Relaxed structures from a DFT study of CH3NC adsorbed on Al-terminated γ-TiAl(110)

They can include metastable forms and reference structures, such as a clean host or a free molecule. Learned potentials proposed many of the starting structures, and made any amorphous part.

A slab (Al48C2H3NTi36), relaxed in rev-vdW-DF2 with the first 48 atoms held:
90
Lattice="12.1905 0 0 -4.0635 11.2331 0 0 0 25" pbc="T T F"
Al 0 1.404 6
Al 4.064 1.404 6
Al 8.127 1.404 6
Al 0 4.212 6
Al 4.064 4.212 6
Al 8.127 4.212 6
Al 0 7.021 6
Al 4.064 7.021 6
Al 8.127 7.021 6
Al 0 9.829 6
Al 4.064 9.829 6
Al 8.127 9.829 6
Ti 2.032 0 7.404
Ti 6.095 0 7.404
Ti 10.159 0 7.404
Ti 2.032 2.808 7.404
Ti 6.095 2.808 7.404
Ti 10.159 2.808 7.404
Ti -2.032 5.617 7.404
Ti 2.032 5.617 7.404
Ti 6.095 5.617 7.404
Ti -2.032 8.425 7.404
Ti 2.032 8.425 7.404
Ti 6.095 8.425 7.404
Al 0 1.404 8.808
Al 4.064 1.404 8.808
Al 8.127 1.404 8.808
Al 0 4.212 8.808
Al 4.064 4.212 8.808
Al 8.127 4.212 8.808
Al 0 7.021 8.808
Al 4.064 7.021 8.808
Al 8.127 7.021 8.808
Al 0 9.829 8.808
Al 4.064 9.829 8.808
Al 8.127 9.829 8.808
Ti 2.032 0 10.212
Ti 6.095 0 10.212
Ti 10.159 0 10.212
Ti 2.032 2.808 10.212
Ti 6.095 2.808 10.212
Ti 10.159 2.808 10.212
Ti -2.032 5.617 10.212
Ti 2.032 5.617 10.212
Ti 6.095 5.617 10.212
Ti -2.032 8.425 10.212
Ti 2.032 8.425 10.212
Ti 6.095 8.425 10.212
Al 0.004 1.401 11.626
Al 4.066 1.402 11.632
Al 8.124 1.4 11.631
Al -0.006 4.197 11.621
Al 4.067 4.22 11.633
Al 8.128 4.219 11.633
Al 0 7.023 11.62
Al 4.061 7.016 11.625
Al 8.123 7.035 11.648
Al 0.006 9.836 11.636
Al 4.057 9.816 11.653
Al 8.127 9.814 11.657
Ti 2.044 2.8 13.035
Ti 6.093 2.819 13.032
Ti 10.157 2.795 13.036
Ti -1.999 5.618 13.025
Ti 1.979 5.596 13.024
Ti 2.022 8.409 13.045
Ti 2.043 -0.001 13.072
Ti 6.109 0.013 13.066
Ti 6.1 5.635 13.06
Ti -1.99 8.43 13.051
Ti 6.082 11.214 13.066
Ti 6.048 8.395 13.201
Al 0.043 1.425 14.339
Al 3.981 6.936 14.316
Al 8.206 6.994 14.346
Al 4.075 1.413 14.355
Al 8.111 1.425 14.356
Al -0.018 4.195 14.357
Al 4.056 4.202 14.352
Al 8.137 4.212 14.355
Al 0.002 7.014 14.355
Al 0.024 9.833 14.368
Al 8.244 9.838 14.443
Al 3.794 9.854 14.563
C 6.172 10.008 14.661
N 5.371 9.198 15.416
H 6.764 8.212 16.665
C 5.754 8.654 16.713
H 5.041 7.872 17.015
H 5.749 9.458 17.469

A slab (Al48C2H3NTi36), relaxed in rev-vdW-DF2 with the first 48 atoms held:
90
Lattice="12.1905 0 0 -4.0635 11.2331 0 0 0 25" pbc="T T F"
Al 0 1.404 6
Al 4.064 1.404 6
Al 8.127 1.404 6
Al 0 4.212 6
Al 4.064 4.212 6
Al 8.127 4.212 6
Al 0 7.021 6
Al 4.064 7.021 6
Al 8.127 7.021 6
Al 0 9.829 6
Al 4.064 9.829 6
Al 8.127 9.829 6
Ti 2.032 0 7.404
Ti 6.095 0 7.404
Ti 10.159 0 7.404
Ti 2.032 2.808 7.404
Ti 6.095 2.808 7.404
Ti 10.159 2.808 7.404
Ti -2.032 5.617 7.404
Ti 2.032 5.617 7.404
Ti 6.095 5.617 7.404
Ti -2.032 8.425 7.404
Ti 2.032 8.425 7.404
Ti 6.095 8.425 7.404
Al 0 1.404 8.808
Al 4.064 1.404 8.808
Al 8.127 1.404 8.808
Al 0 4.212 8.808
Al 4.064 4.212 8.808
Al 8.127 4.212 8.808
Al 0 7.021 8.808
Al 4.064 7.021 8.808
Al 8.127 7.021 8.808
Al 0 9.829 8.808
Al 4.064 9.829 8.808
Al 8.127 9.829 8.808
Ti 2.032 0 10.212
Ti 6.095 0 10.212
Ti 10.159 0 10.212
Ti 2.032 2.808 10.212
Ti 6.095 2.808 10.212
Ti 10.159 2.808 10.212
Ti -2.032 5.617 10.212
Ti 2.032 5.617 10.212
Ti 6.095 5.617 10.212
Ti -2.032 8.425 10.212
Ti 2.032 8.425 10.212
Ti 6.095 8.425 10.212
Al 4.099 1.409 11.595
Al 8.103 1.436 11.63
Al 4.089 4.236 11.6
Al -0.039 7 11.639
Al 4.07 7.022 11.619
Al 8.138 7.028 11.646
Al 0.005 9.794 11.607
Al 4.016 9.782 11.587
Al 8.112 9.862 11.645
Al 0.031 1.384 11.717
Al -0.02 4.174 11.671
Al 8.149 4.201 11.66
Ti 2.161 2.84 12.98
Ti 2.047 5.628 12.995
Ti 6.1 5.638 13.028
Ti 1.993 8.373 13
Ti -1.849 11.224 13.01
Ti 2.025 11.196 13.011
Ti 6.054 2.838 13.053
Ti 10.158 5.557 13.103
Ti -2.081 8.465 13.101
Ti 6.091 8.451 13.06
Ti 5.778 11.152 13.105
Ti 10.196 2.675 13.299
Al 4.042 7.003 14.345
Al 8.026 10.121 14.306
C 11.012 0.858 14.44
Al 4.102 1.41 14.366
Al 7.869 1.384 14.413
Al 0.113 4.24 14.386
Al 8.051 4.224 14.352
Al 4.08 4.255 14.351
Al -0.004 7.005 14.355
Al 8.095 7.035 14.386
Al 3.889 9.699 14.392
Al 0.036 9.793 14.366
Al 0.634 1.562 14.606
N 9.814 1.361 14.988
C 9.782 1.452 16.463
H 8.869 1.969 16.804
H 10.655 2.037 16.799
H 9.819 0.443 16.909
